Relaxed crystal structures

Sc3CrO6 (R-3), relaxed in r2SCAN:
{"group": "R-3", "cell": {"a": 8.771, "c": 10.213}, "sites": [["Sc", "18f", 0.0427, 0.2673, 0.2048], ["Cr", "3a", 0, 0, 0], ["Cr", "3b", 0, 0, 0.5], ["O", "18f", 0.0247, 0.2084, 0.4008], ["O", "18f", 0.0274, 0.1867, 0.8787]]}

Cr8O21 (P-1), relaxed in r2SCAN:
{"group": "P-1", "cell": {"a": 5.336, "b": 6.589, "c": 12.215, "alpha": 74.79, "beta": 89.01, "gamma": 77.06}, "sites": [["Cr", "2i", 0.1371, 0.3839, 0.2455], ["Cr", "2i", 0.2053, 0.1658, 0.6015], ["Cr", "2i", 0.2361, 0.7624, 0.0245], ["Cr", "2i", 0.3639, 0.6386, 0.5754], ["O", "1a", 0, 0, 0], ["O", "2i", 0.0647, 0.7247, 0.4749], ["O", "2i", 0.1494, 0.5829, 0.7006], ["O", "2i", 0.1158, 0.5493, 0.1065], ["O", "2i", 0.1505, 0.1406, 0.7298], ["O", "2i", 0.2381, 0.1424, 0.246], ["O", "2i", 0.3318, 0.9309, 0.5774], ["O", "2i", 0.3166, 0.7111, 0.9089], ["O", "2i", 0.3351, 0.4506, 0.3241], ["O", "2i", 0.4143, 0.3399, 0.5578], ["O", "2i", 0.478, 0.7849, 0.0866]]}
